Relaxed crystal structures

YZrSb (P4/nmm), relaxed in r2SCAN+rVV10:
{"group": "P4/nmm", "origin": 2, "cell": {"a": 4.292, "c": 8.234}, "sites": [["Zr", "2a", 0.75, 0.25, 0], ["Y", "2c", 0.25, 0.25, 0.6461], ["Sb", "2c", 0.25, 0.25, 0.2617]]}

YHfSb (P4/nmm), relaxed in r2SCAN+rVV10:
{"group": "P4/nmm", "origin": 2, "cell": {"a": 4.268, "c": 8.149}, "sites": [["Hf", "2a", 0.75, 0.25, 0], ["Y", "2c", 0.25, 0.25, 0.6494], ["Sb", "2c", 0.25, 0.25, 0.2626]]}

LuZrSb (P4/nmm), relaxed in r2SCAN+rVV10:
{"group": "P4/nmm", "origin": 2, "cell": {"a": 4.25, "c": 8.013}, "sites": [["Zr", "2a", 0.75, 0.25, 0], ["Lu", "2c", 0.25, 0.25, 0.6508], ["Sb", "2c", 0.25, 0.25, 0.2719]]}

ZrTiSb (I4/mmm), relaxed in r2SCAN+rVV10:
{"group": "I4/mmm", "cell": {"a": 3.968, "c": 15.552}, "sites": [["Ti", "4c", 0, 0.5, 0], ["Zr", "4e", 0, 0, 0.3209], ["Sb", "4e", 0, 0, 0.1302]]}

HfTiSb (I4/mmm), relaxed in r2SCAN+rVV10:
{"group": "I4/mmm", "cell": {"a": 3.943, "c": 15.387}, "sites": [["Ti", "4c", 0, 0.5, 0], ["Hf", "4e", 0, 0, 0.3207], ["Sb", "4e", 0, 0, 0.1313]]}

ZrTiSb (P4/nmm), relaxed in r2SCAN+rVV10:
{"group": "P4/nmm", "origin": 2, "cell": {"a": 3.938, "c": 7.875}, "sites": [["Ti", "2a", 0.75, 0.25, 0], ["Zr", "2c", 0.25, 0.25, 0.6331], ["Sb", "2c", 0.25, 0.25, 0.2553]]}

SrPtSb (P-6m2), relaxed in PBEsol:
{"group": "P-6m2", "cell": {"a": 4.507, "c": 4.466}, "sites": [["Sr", "1a", 0, 0, 0], ["Pt", "1d", "1/3", "2/3", 0.5], ["Sb", "1f", "2/3", "1/3", 0.5]]}

RaPtSb (P-6m2), relaxed in PBEsol:
{"group": "P-6m2", "cell": {"a": 4.564, "c": 5.035}, "sites": [["Ra", "1a", 0, 0, 0], ["Pt", "1d", "1/3", "2/3", 0.5], ["Sb", "1f", "2/3", "1/3", 0.5]]}
